Relaxed surfaces of Ca3V17O20 (C2/m)

Miller indices refer to the conventional cell with roughly a = 8.8 Å, b = 8.8 Å, c = 11.2 Å, beta = 101.3°. A slab's termination, or an adsorbate's site, needn't be the most stable one. Unless it was free, the lattice is the bulk crystal's, which may come from another functional.

A (001) slab with CO added as an adsorbate (1 C, 6 Ca, 41 O and 34 V atoms), relaxed in r2SCAN+U with the first 32 atoms held:
82
Lattice="8.7753 0 0 0 8.7758 0 0 0 23.8108" pbc="T T F"
Ca 4.394 0.001 6.099
Ca 0.006 4.386 6.1
O 2.258 4.388 6.243
O 6.649 8.774 6.244
V 0.018 0 6.268
O 2.142 0 6.265
O 0.003 2.136 6.264
V 2.2 2.182 6.317
V 6.587 2.205 6.319
O 4.391 2.252 6.26
V 4.402 4.39 6.265
O 6.528 4.387 6.267
O 4.395 6.526 6.263
O 0.007 6.638 6.261
V 2.201 6.594 6.317
V 6.587 6.569 6.318
V 4.378 2.183 8.441
V 8.766 2.2 8.446
V 2.159 4.387 8.416
O 4.362 4.386 8.378
V 4.38 6.588 8.444
V 8.767 6.571 8.442
O 4.366 8.773 8.448
V 6.547 8.774 8.418
O 8.751 8.773 8.38
V 2.178 -0.001 8.456
O 2.187 2.194 8.452
O 6.574 2.191 8.454
V 6.565 4.386 8.458
O 8.751 4.385 8.45
O 2.186 6.58 8.452
O 6.574 6.582 8.454
O 4.399 2.128 10.657
V 2.208 2.208 10.657
V 6.595 2.176 10.658
O 0.011 2.256 10.659
O 2.122 4.387 10.657
Ca 4.382 4.385 10.657
O 6.644 4.386 10.658
V 8.772 4.386 10.66
O 0.013 6.517 10.656
V 2.208 6.564 10.664
O 4.397 6.643 10.658
V 6.596 6.596 10.658
O 2.256 8.772 10.655
V 4.384 8.774 10.658
O 6.509 8.774 10.659
Ca 8.769 8.774 10.658
O 8.748 -0.001 12.934
O 2.187 2.193 12.861
V 4.38 2.182 12.871
O 6.575 2.19 12.864
V 8.767 2.205 12.874
V 2.154 4.385 12.895
O 4.362 4.385 12.932
V 6.568 4.386 12.858
O 8.752 4.387 12.871
O 2.188 6.578 12.893
V 4.379 6.588 12.872
O 6.574 6.581 12.862
V 8.767 6.57 12.868
V 2.176 8.773 12.854
O 4.363 8.773 12.869
V 6.544 8.774 12.899
V 0.016 0.004 15.042
V 2.202 2.172 14.995
V 6.59 2.205 14.998
O 2.275 4.381 15.046
V 4.413 4.383 15.041
O 6.534 4.388 15.049
O 4.38 6.52 15.045
V 2.192 6.585 15.04
V 6.583 6.567 14.996
O 0.003 6.652 15.029
O 2.14 8.759 15.032
O 0.01 2.136 15.056
O 4.395 2.246 15.054
O 6.647 8.773 15.074
Ca 4.393 8.771 15.226
Ca 0.009 4.387 15.266
C 1.346 5.746 17.252
O 2.136 6.541 17.506

A (001) slab with CO added as an adsorbate (1 C, 6 Ca, 41 O and 34 V atoms), relaxed in r2SCAN+U with the first 32 atoms held:
82
Lattice="8.7753 0 0 0 8.7758 0 0 0 23.8108" pbc="T T F"
Ca 4.394 0.001 6.099
Ca 0.006 4.386 6.1
O 2.258 4.388 6.243
O 6.649 8.774 6.244
V 0.018 0 6.268
O 2.142 0 6.265
O 0.003 2.136 6.264
V 2.2 2.182 6.317
V 6.587 2.205 6.319
O 4.391 2.252 6.26
V 4.402 4.39 6.265
O 6.528 4.387 6.267
O 4.395 6.526 6.263
O 0.007 6.638 6.261
V 2.201 6.594 6.317
V 6.587 6.569 6.318
V 4.378 2.183 8.441
V 8.766 2.2 8.446
V 2.159 4.387 8.416
O 4.362 4.386 8.378
V 4.38 6.588 8.444
V 8.767 6.571 8.442
O 4.366 8.773 8.448
V 6.547 8.774 8.418
O 8.751 8.773 8.38
V 2.178 -0.001 8.456
O 2.187 2.194 8.452
O 6.574 2.191 8.454
V 6.565 4.386 8.458
O 8.751 4.385 8.45
O 2.186 6.58 8.452
O 6.574 6.582 8.454
O 4.399 2.129 10.656
V 2.209 2.208 10.656
V 6.596 2.176 10.656
O 0.012 2.253 10.656
O 2.122 4.386 10.657
Ca 4.382 4.386 10.656
O 6.644 4.386 10.656
V 8.772 4.386 10.657
O 0.012 6.518 10.655
V 2.209 6.564 10.656
O 4.399 6.643 10.657
V 6.596 6.596 10.656
O 2.255 8.774 10.656
V 4.384 8.774 10.656
O 6.511 8.774 10.657
Ca 8.771 8.773 10.674
O 2.189 2.194 12.86
V 4.38 2.183 12.868
O 6.575 2.191 12.858
V 8.768 2.198 12.867
V 2.159 4.386 12.896
O 4.363 4.386 12.935
V 6.565 4.386 12.854
O 8.752 4.386 12.864
O 2.189 6.577 12.86
V 4.38 6.589 12.869
O 6.575 6.58 12.858
V 8.768 6.574 12.867
V 2.169 8.773 12.86
O 4.362 8.774 12.863
V 6.549 8.773 12.895
O 8.749 8.774 13.003
O 0.012 2.122 15.021
V 2.206 2.181 14.993
V 6.592 2.204 14.99
V 4.409 4.386 15.048
O 6.535 4.386 15.044
O 0.011 6.65 15.022
V 2.206 6.59 14.993
V 6.592 6.568 14.989
O 2.132 8.774 15.016
O 6.667 8.774 15.047
O 4.398 2.247 15.051
O 2.262 4.385 15.071
O 4.398 6.525 15.051
Ca 0.009 4.386 15.211
V 0.025 8.774 15.182
Ca 4.398 8.774 15.21
C 0.023 8.771 17.251
O 8.763 8.77 18.396

A (001) slab with CO added as an adsorbate (1 C, 6 Ca, 41 O and 34 V atoms), relaxed in r2SCAN+U with the first 32 atoms held:
82
Lattice="8.7753 0 0 0 8.7758 0 0 0 23.8108" pbc="T T F"
Ca 4.394 0.001 6.099
Ca 0.006 4.386 6.1
O 2.258 4.388 6.243
O 6.649 8.774 6.244
V 0.018 0 6.268
O 2.142 0 6.265
O 0.003 2.136 6.264
V 2.2 2.182 6.317
V 6.587 2.205 6.319
O 4.391 2.252 6.26
V 4.402 4.39 6.265
O 6.528 4.387 6.267
O 4.395 6.526 6.263
O 0.007 6.638 6.261
V 2.201 6.594 6.317
V 6.587 6.569 6.318
V 4.378 2.183 8.441
V 8.766 2.2 8.446
V 2.159 4.387 8.416
O 4.362 4.386 8.378
V 4.38 6.588 8.444
V 8.767 6.571 8.442
O 4.366 8.773 8.448
V 6.547 8.774 8.418
O 8.751 8.773 8.38
V 2.178 -0.001 8.456
O 2.187 2.194 8.452
O 6.574 2.191 8.454
V 6.565 4.386 8.458
O 8.751 4.385 8.45
O 2.186 6.58 8.452
O 6.574 6.582 8.454
O 2.255 0.001 10.653
O 4.395 2.129 10.656
V 2.206 2.208 10.672
V 6.593 2.176 10.657
O 0.013 2.255 10.658
O 2.12 4.383 10.655
Ca 4.38 4.386 10.656
O 6.642 4.385 10.657
V 8.77 4.386 10.657
O 0.009 6.517 10.657
V 2.205 6.564 10.656
O 4.396 6.643 10.657
V 6.593 6.595 10.657
V 4.383 8.774 10.656
O 6.508 8.773 10.657
Ca 8.768 8.774 10.657
V 2.177 0 12.852
O 2.188 2.191 12.921
V 4.374 2.182 12.872
O 6.574 2.19 12.859
V 8.771 2.201 12.876
V 2.158 4.382 12.894
O 4.362 4.386 12.933
V 6.564 4.385 12.855
O 8.749 4.388 12.867
O 2.186 6.577 12.858
V 4.378 6.588 12.869
O 6.573 6.581 12.862
V 8.766 6.571 12.87
O 4.365 8.772 12.865
V 6.545 8.774 12.894
O 8.747 8.773 12.935
O 2.135 0.006 15.011
O 0.012 2.135 15.028
O 4.384 2.249 15.032
V 6.587 2.204 14.992
O 2.257 4.377 15.044
V 4.404 4.388 15.043
O 6.528 4.384 15.047
V 2.195 6.593 14.991
V 6.583 6.569 14.997
V 0.011 8.774 15.043
O 6.643 0 15.071
V 2.19 2.178 15.117
O 4.387 6.526 15.053
O 0.003 6.637 15.053
Ca 0.004 4.388 15.219
Ca 4.39 8.775 15.216
C 2.181 2.156 17.202
O 2.187 2.134 18.343

A (001) slab with H2O added as an adsorbate (6 Ca, 2 H, 41 O and 34 V atoms), relaxed in r2SCAN+U with the first 32 atoms held:
83
Lattice="8.7753 0 0 0 8.7758 0 0 0 23.8108" pbc="T T F"
Ca 4.394 0.001 6.099
Ca 0.006 4.386 6.1
O 2.258 4.388 6.243
O 6.649 8.774 6.244
V 0.018 0 6.268
O 2.142 0 6.265
O 0.003 2.136 6.264
V 2.2 2.182 6.317
V 6.587 2.205 6.319
O 4.391 2.252 6.26
V 4.402 4.39 6.265
O 6.528 4.387 6.267
O 4.395 6.526 6.263
O 0.007 6.638 6.261
V 2.201 6.594 6.317
V 6.587 6.569 6.318
V 4.378 2.183 8.441
V 8.766 2.2 8.446
V 2.159 4.387 8.416
O 4.362 4.386 8.378
V 4.38 6.588 8.444
V 8.767 6.571 8.442
O 4.366 8.773 8.448
V 6.547 8.774 8.418
O 8.751 8.773 8.38
V 2.178 -0.001 8.456
O 2.187 2.194 8.452
O 6.574 2.191 8.454
V 6.565 4.386 8.458
O 8.751 4.385 8.45
O 2.186 6.58 8.452
O 6.574 6.582 8.454
O 4.401 2.118 10.654
O 0.012 2.245 10.665
V 2.209 2.196 10.661
V 6.597 2.165 10.659
O 2.119 4.372 10.673
Ca 4.378 4.375 10.661
O 6.641 4.377 10.657
V 8.771 4.377 10.659
O 0.011 6.507 10.659
V 2.208 6.55 10.661
O 4.398 6.633 10.662
V 6.594 6.588 10.66
O 2.255 8.76 10.654
V 4.383 8.765 10.659
O 6.507 8.764 10.661
Ca 8.768 8.764 10.661
O 2.184 2.168 12.857
V 4.374 2.165 12.869
O 6.574 2.176 12.865
V 8.767 2.18 12.883
V 2.151 4.363 12.921
O 4.345 4.371 12.942
V 6.549 4.37 12.853
O 8.743 4.367 12.864
O 2.177 6.55 12.868
V 4.37 6.576 12.88
O 6.566 6.564 12.864
V 8.759 6.559 12.873
V 2.169 8.753 12.856
O 4.357 8.755 12.872
V 6.536 8.76 12.906
O 8.737 8.76 12.94
V 2.218 2.137 15.026
O 4.411 2.235 15.033
V 6.581 2.187 15.003
O 6.518 4.375 15.039
V 2.196 6.583 15.008
V 6.577 6.561 15.001
O 8.772 6.626 15.05
O 2.136 8.734 15.022
O 0.001 2.123 15.092
O 2.255 4.376 15.141
V 4.415 4.373 15.053
O 4.391 6.51 15.062
V 0.017 8.756 15.052
O 6.64 8.76 15.08
Ca 8.749 4.386 15.179
Ca 4.382 8.765 15.245
H 2.091 3.514 16.817
H 1.022 2.429 17.113
O 1.959 2.634 17.246

A (001) slab with H2O added as an adsorbate (6 Ca, 2 H, 41 O and 34 V atoms), relaxed in r2SCAN+U with the first 32 atoms held:
83
Lattice="8.7753 0 0 0 8.7758 0 0 0 23.8108" pbc="T T F"
Ca 4.394 0.001 6.099
Ca 0.006 4.386 6.1
O 2.258 4.388 6.243
O 6.649 8.774 6.244
V 0.018 0 6.268
O 2.142 0 6.265
O 0.003 2.136 6.264
V 2.2 2.182 6.317
V 6.587 2.205 6.319
O 4.391 2.252 6.26
V 4.402 4.39 6.265
O 6.528 4.387 6.267
O 4.395 6.526 6.263
O 0.007 6.638 6.261
V 2.201 6.594 6.317
V 6.587 6.569 6.318
V 4.378 2.183 8.441
V 8.766 2.2 8.446
V 2.159 4.387 8.416
O 4.362 4.386 8.378
V 4.38 6.588 8.444
V 8.767 6.571 8.442
O 4.366 8.773 8.448
V 6.547 8.774 8.418
O 8.751 8.773 8.38
V 2.178 -0.001 8.456
O 2.187 2.194 8.452
O 6.574 2.191 8.454
V 6.565 4.386 8.458
O 8.751 4.385 8.45
O 2.186 6.58 8.452
O 6.574 6.582 8.454
O 4.401 2.122 10.651
O 0.014 2.248 10.655
V 2.21 2.194 10.663
V 6.598 2.167 10.656
O 2.123 4.375 10.68
Ca 4.385 4.377 10.661
O 6.646 4.379 10.658
V 8.773 4.379 10.662
O 0.014 6.508 10.662
V 2.21 6.555 10.662
O 4.4 6.635 10.662
V 6.597 6.589 10.66
O 2.257 8.761 10.654
V 4.385 8.767 10.659
O 6.509 8.765 10.659
Ca 8.769 8.765 10.662
O 2.186 2.178 12.864
V 4.373 2.173 12.87
O 6.573 2.184 12.853
V 8.77 2.187 12.874
V 2.158 4.364 12.89
O 4.349 4.387 12.947
V 6.567 4.376 12.852
O 8.76 4.375 12.883
O 2.188 6.549 12.876
V 4.38 6.587 12.88
O 6.576 6.57 12.865
V 8.769 6.56 12.881
V 2.176 8.765 12.855
O 4.361 8.765 12.872
V 6.541 8.766 12.899
O 8.746 8.756 12.939
O 8.753 2.131 15.02
V 6.58 2.191 14.986
O 4.405 2.264 15.016
O 6.539 4.386 15.037
V 6.592 6.583 15.001
V 2.205 6.66 15.011
O 2.137 8.767 15.027
V 0.011 0.004 15.052
V 2.191 2.132 15.092
V 4.459 4.395 15.056
O 4.404 6.54 15.061
O 0.013 6.629 15.062
O 6.644 8.771 15.073
Ca 8.737 4.366 15.245
O 2.293 4.481 15.161
Ca 4.394 0.024 15.254
H 2.217 4.022 16.132
O 2.19 2.97 17.062
H 1.457 2.84 17.669

A (001) slab with H2O added as an adsorbate (6 Ca, 2 H, 41 O and 34 V atoms), relaxed in r2SCAN+U with the first 32 atoms held:
83
Lattice="8.7753 0 0 0 8.7758 0 0 0 23.8108" pbc="T T F"
Ca 4.394 0.001 6.099
Ca 0.006 4.386 6.1
O 2.258 4.388 6.243
O 6.649 8.774 6.244
V 0.018 0 6.268
O 2.142 0 6.265
O 0.003 2.136 6.264
V 2.2 2.182 6.317
V 6.587 2.205 6.319
O 4.391 2.252 6.26
V 4.402 4.39 6.265
O 6.528 4.387 6.267
O 4.395 6.526 6.263
O 0.007 6.638 6.261
V 2.201 6.594 6.317
V 6.587 6.569 6.318
V 4.378 2.183 8.441
V 8.766 2.2 8.446
V 2.159 4.387 8.416
O 4.362 4.386 8.378
V 4.38 6.588 8.444
V 8.767 6.571 8.442
O 4.366 8.773 8.448
V 6.547 8.774 8.418
O 8.751 8.773 8.38
V 2.178 -0.001 8.456
O 2.187 2.194 8.452
O 6.574 2.191 8.454
V 6.565 4.386 8.458
O 8.751 4.385 8.45
O 2.186 6.58 8.452
O 6.574 6.582 8.454
O 4.4 2.128 10.651
V 2.209 2.205 10.661
V 6.596 2.175 10.656
O 0.012 2.255 10.66
O 2.122 4.384 10.673
Ca 4.381 4.385 10.657
O 6.644 4.387 10.656
V 8.774 4.386 10.658
O 0.012 6.517 10.658
V 2.208 6.562 10.659
O 4.399 6.642 10.659
V 6.595 6.597 10.657
O 2.257 8.771 10.654
V 4.385 8.774 10.657
O 6.51 8.774 10.658
Ca 8.77 8.775 10.658
V 6.561 4.388 12.849
V 6.544 0.002 12.899
O 8.747 0 12.936
O 2.186 2.188 12.861
V 4.378 2.182 12.866
O 6.578 2.195 12.857
V 8.771 2.199 12.877
V 2.161 4.379 12.913
O 4.354 4.391 12.938
O 8.755 4.389 12.863
O 2.187 6.568 12.867
V 4.379 6.593 12.874
O 6.575 6.583 12.861
V 8.768 6.577 12.87
V 2.178 8.772 12.855
O 4.364 8.774 12.867
V 0.02 0.005 15.047
V 2.214 2.16 15.04
V 6.586 2.206 14.991
O 4.41 2.259 15.023
V 4.424 4.393 15.047
O 6.528 4.395 15.037
V 2.203 6.608 15.004
V 6.587 6.583 14.997
O 2.142 8.76 15.029
O 6.648 0.004 15.075
O 0 2.143 15.062
O 4.398 6.533 15.058
O 0.006 6.644 15.051
Ca 4.391 0.014 15.232
O 2.265 4.402 15.153
Ca 8.759 4.397 15.177
H 2.233 3.643 16.703
O 2.233 2.792 17.235
H 1.335 2.672 17.562

A (001) slab with H2O added as an adsorbate (6 Ca, 2 H, 41 O and 34 V atoms), relaxed in r2SCAN+U with the first 32 atoms held:
83
Lattice="8.7753 0 0 0 8.7758 0 0 0 23.8108" pbc="T T F"
Ca 4.394 0.001 6.099
Ca 0.006 4.386 6.1
O 2.258 4.388 6.243
O 6.649 8.774 6.244
V 0.018 0 6.268
O 2.142 0 6.265
O 0.003 2.136 6.264
V 2.2 2.182 6.317
V 6.587 2.205 6.319
O 4.391 2.252 6.26
V 4.402 4.39 6.265
O 6.528 4.387 6.267
O 4.395 6.526 6.263
O 0.007 6.638 6.261
V 2.201 6.594 6.317
V 6.587 6.569 6.318
V 4.378 2.183 8.441
V 8.766 2.2 8.446
V 2.159 4.387 8.416
O 4.362 4.386 8.378
V 4.38 6.588 8.444
V 8.767 6.571 8.442
O 4.366 8.773 8.448
V 6.547 8.774 8.418
O 8.751 8.773 8.38
V 2.178 -0.001 8.456
O 2.187 2.194 8.452
O 6.574 2.191 8.454
V 6.565 4.386 8.458
O 8.751 4.385 8.45
O 2.186 6.58 8.452
O 6.574 6.582 8.454
O 4.399 2.13 10.657
V 2.207 2.208 10.658
V 6.596 2.175 10.658
O 0.011 2.254 10.667
O 2.122 4.386 10.657
Ca 4.383 4.387 10.657
O 6.644 4.385 10.657
V 8.773 4.385 10.659
O 0.012 6.515 10.652
V 2.208 6.565 10.657
O 4.399 6.644 10.657
V 6.596 6.596 10.657
O 2.256 8.774 10.664
V 4.384 8.775 10.658
O 6.508 8.774 10.653
Ca 8.769 8.772 10.659
V 2.173 0 12.867
O 4.359 0.002 12.868
O 2.186 2.192 12.862
V 4.383 2.185 12.869
O 6.58 2.192 12.865
V 8.769 2.197 12.883
V 2.16 4.39 12.896
O 4.363 4.387 12.935
V 6.567 4.387 12.856
O 8.755 4.38 12.868
O 2.19 6.583 12.863
V 4.381 6.592 12.871
O 6.574 6.579 12.859
V 8.768 6.57 12.867
V 6.546 8.773 12.893
O 8.748 8.77 12.933
O 6.643 0.005 15.05
V 2.231 2.208 14.988
V 6.586 2.21 14.999
O 4.403 2.257 15.049
V 4.416 4.399 15.048
O 6.536 4.39 15.045
O 0.013 6.629 15.028
V 2.204 6.592 14.998
V 6.596 6.574 14.997
O 2.154 0.011 15.094
O 0.018 2.144 15.1
O 2.269 4.394 15.069
O 4.398 6.53 15.051
V 0.005 8.764 15.071
Ca 4.411 0 15.22
Ca 0.01 4.402 15.221
H 1.381 0.284 16.92
H 0.293 1.355 16.923
O 0.503 0.479 17.303

A (001) slab (6 Ca, 40 O and 34 V atoms), relaxed in r2SCAN+U with the first 32 atoms held:
80
Lattice="8.7753 0 0 0 8.7758 0 0 0 23.8108" pbc="T T F"
Ca 4.394 0.001 6.099
Ca 0.006 4.386 6.1
O 2.258 4.388 6.243
O 6.649 8.774 6.244
V 0.018 0 6.268
O 2.142 0 6.265
O 0.003 2.136 6.264
V 2.2 2.182 6.317
V 6.587 2.205 6.319
O 4.391 2.252 6.26
V 4.402 4.39 6.265
O 6.528 4.387 6.267
O 4.395 6.526 6.263
O 0.007 6.638 6.261
V 2.201 6.594 6.317
V 6.587 6.569 6.318
V 4.378 2.183 8.441
V 8.766 2.2 8.446
V 2.159 4.387 8.416
O 4.362 4.386 8.378
V 4.38 6.588 8.444
V 8.767 6.571 8.442
O 4.366 8.773 8.448
V 6.547 8.774 8.418
O 8.751 8.773 8.38
V 2.178 -0.001 8.456
O 2.187 2.194 8.452
O 6.574 2.191 8.454
V 6.565 4.386 8.458
O 8.751 4.385 8.45
O 2.186 6.58 8.452
O 6.574 6.582 8.454
O 4.399 2.129 10.657
V 2.208 2.209 10.657
V 6.596 2.175 10.658
O 0.012 2.255 10.658
O 2.121 4.386 10.658
Ca 4.382 4.386 10.657
O 6.644 4.386 10.658
V 8.772 4.386 10.659
O 0.012 6.516 10.658
V 2.209 6.563 10.658
O 4.4 6.643 10.659
V 6.596 6.597 10.658
O 2.257 8.774 10.657
V 4.385 8.774 10.658
O 6.51 8.774 10.659
Ca 8.77 8.773 10.658
O 2.187 2.192 12.862
V 4.38 2.185 12.872
O 6.575 2.19 12.863
V 8.768 2.199 12.872
V 2.158 4.385 12.901
O 4.362 4.387 12.935
V 6.564 4.386 12.857
O 8.751 4.385 12.868
O 2.188 6.578 12.863
V 4.38 6.59 12.873
O 6.576 6.581 12.863
V 8.768 6.571 12.873
V 2.177 8.773 12.856
O 4.364 8.775 12.867
V 6.545 8.773 12.901
O 8.749 8.773 12.935
V 2.202 2.179 14.998
V 6.592 2.204 14.999
V 4.408 4.386 15.047
O 6.533 4.385 15.048
V 2.203 6.591 14.998
V 6.591 6.567 14.999
V 0.019 8.773 15.047
O 2.144 8.773 15.047
O 0.01 2.134 15.055
O 4.398 2.249 15.054
O 2.264 4.384 15.074
O 4.397 6.524 15.054
O 0.009 6.636 15.056
O 6.65 8.773 15.075
Ca 0.01 4.385 15.216
Ca 4.396 8.774 15.216
